Relaxed structures: P21/m V2O5(001) on P63mc CdSe(10-10)

4 cells of V2O5(001) on 3 of CdSe(10-10), with [010] along [0001]; the film is strained by +3.9% and −0.7% in the plane and +0.1% along its normal. The learned potential PET-MAD placed the film on the substrate, for up to three pairs of terminations. DFT then relaxed up to 6 Å on each side of the interface, with the rest of the substrate held and the rest of the film rigid, and the same atoms of each slab alone.

The strained slab of P21/m V2O5(001) alone (120 O and 48 V atoms), relaxed in r2SCAN+rVV10:
168
Lattice="0 7.0487 0 -12.9854 0 0 0 0 34.56" pbc="T T F"
O -11.087 2.704 6.835
O -4.594 2.703 6.835
O -11.087 6.228 6.835
O -4.594 6.227 6.835
O -8.839 2.708 8.187
O -2.346 2.707 8.187
O -8.839 6.232 8.187
O -2.346 6.231 8.187
V -10.663 2.705 8.334
V -4.17 2.704 8.334
V -10.663 6.229 8.334
V -4.17 6.228 8.334
O -10.771 0.943 8.96
O -4.279 0.942 8.96
O -12.736 2.707 8.985
O -6.244 2.707 8.985
O -10.771 4.467 8.96
O -4.279 4.466 8.96
O -12.736 6.231 8.985
O -6.244 6.232 8.985
V -7.754 2.709 9.562
V -1.262 2.708 9.562
V -7.754 6.233 9.562
V -1.262 6.232 9.562
O -8.085 0.947 10.024
O -1.593 0.946 10.024
O -8.085 4.471 10.024
O -1.593 4.47 10.024
O -3.609 2.703 10.55
O -3.609 6.227 10.55
O -10.101 2.703 10.55
O -10.101 6.228 10.55
V -10.443 0.94 11.009
V -3.951 0.939 11.009
V -10.443 4.464 11.009
V -3.951 4.464 11.009
O -11.958 0.938 11.568
O -5.465 0.937 11.568
O -7.419 2.713 11.614
O -0.927 2.712 11.614
O -11.958 4.462 11.568
O -5.465 4.461 11.568
O -7.419 6.237 11.614
O -0.927 6.236 11.614
V -7.533 0.961 12.238
V -1.041 0.96 12.238
V -7.533 4.485 12.238
V -1.041 4.484 12.238
O -9.348 0.939 12.384
O -2.855 0.938 12.383
O -9.348 4.463 12.384
O -2.855 4.462 12.383
O -7.136 0.994 13.749
O -0.644 0.994 13.749
O -7.136 4.519 13.749
O -0.644 4.519 13.749
O -11.156 2.598 13.802
O -4.664 2.598 13.802
O -11.156 6.122 13.802
O -4.664 6.122 13.802
O -8.949 2.683 15.175
O -2.456 2.683 15.175
O -8.949 6.207 15.175
O -2.456 6.207 15.175
V -10.753 2.664 15.325
V -4.26 2.664 15.325
V -10.753 6.188 15.325
V -4.26 6.188 15.325
O -10.868 0.923 15.96
O -4.375 0.923 15.96
O -12.842 2.761 15.967
O -6.349 2.761 15.967
O -10.868 4.448 15.96
O -4.375 4.448 15.96
O -12.842 6.285 15.967
O -6.349 6.285 15.967
V -7.844 2.661 16.565
V -1.352 2.661 16.565
V -7.844 6.185 16.565
V -1.352 6.185 16.565
O -8.174 0.907 17.024
O -1.681 0.907 17.024
O -8.174 4.431 17.024
O -1.681 4.431 17.024
O -10.149 2.686 17.527
O -3.656 2.686 17.527
O -10.149 6.21 17.527
O -3.656 6.21 17.527
V -10.482 0.933 17.988
V -3.99 0.933 17.988
V -10.482 4.457 17.988
V -3.99 4.457 17.988
O -11.975 0.828 18.589
O -5.482 0.828 18.589
O -7.459 2.668 18.595
O -0.966 2.668 18.595
O -11.975 4.352 18.589
O -5.482 4.352 18.589
O -7.459 6.192 18.595
O -0.966 6.192 18.595
V -7.579 0.928 19.23
V -1.087 0.928 19.23
V -7.579 4.452 19.23
V -1.087 4.452 19.23
O -9.382 0.911 19.381
O -2.889 0.911 19.381
O -9.382 4.435 19.381
O -2.889 4.435 19.381
O -7.175 0.994 20.753
O -0.682 0.994 20.753
O -11.195 2.598 20.807
O -4.702 2.598 20.807
O -7.175 4.519 20.753
O -0.682 4.519 20.753
O -11.195 6.122 20.807
O -4.702 6.122 20.807
O -8.988 2.683 22.18
O -2.495 2.683 22.18
O -8.988 6.207 22.18
O -2.495 6.207 22.18
V -10.78 2.647 22.317
V -4.287 2.647 22.317
V -10.78 6.171 22.317
V -4.287 6.171 22.317
O -10.914 0.9 22.95
O -4.421 0.9 22.95
O -10.914 4.425 22.95
O -4.421 4.425 22.95
O -12.868 2.678 22.994
O -6.375 2.678 22.994
O -12.868 6.202 22.994
O -6.375 6.202 22.994
V -7.88 2.675 23.561
V -1.387 2.675 23.561
V -7.88 6.2 23.561
V -1.387 6.2 23.561
O -8.221 0.912 23.99
O -1.728 0.912 23.99
O -8.221 4.437 23.99
O -1.728 4.437 23.99
O -10.263 2.668 24.55
O -3.77 2.668 24.55
O -10.263 6.192 24.55
O -3.77 6.192 24.55
V -10.6 0.903 24.994
V -4.107 0.903 24.994
V -10.6 4.428 24.994
V -4.107 4.428 24.994
O -12.097 0.905 25.588
O -5.604 0.905 25.588
O -7.567 2.671 25.594
O -1.074 2.671 25.594
O -12.097 4.429 25.588
O -5.604 4.429 25.588
O -7.567 6.195 25.594
O -1.074 6.195 25.594
V -7.695 0.907 26.231
V -1.203 0.907 26.231
V -7.695 4.432 26.231
V -1.203 4.432 26.231
O -9.501 0.906 26.371
O -3.009 0.906 26.371
O -9.501 4.43 26.371
O -3.009 4.43 26.371
O -7.279 0.908 27.731
O -0.786 0.908 27.731
O -7.279 4.432 27.731
O -0.786 4.432 27.731
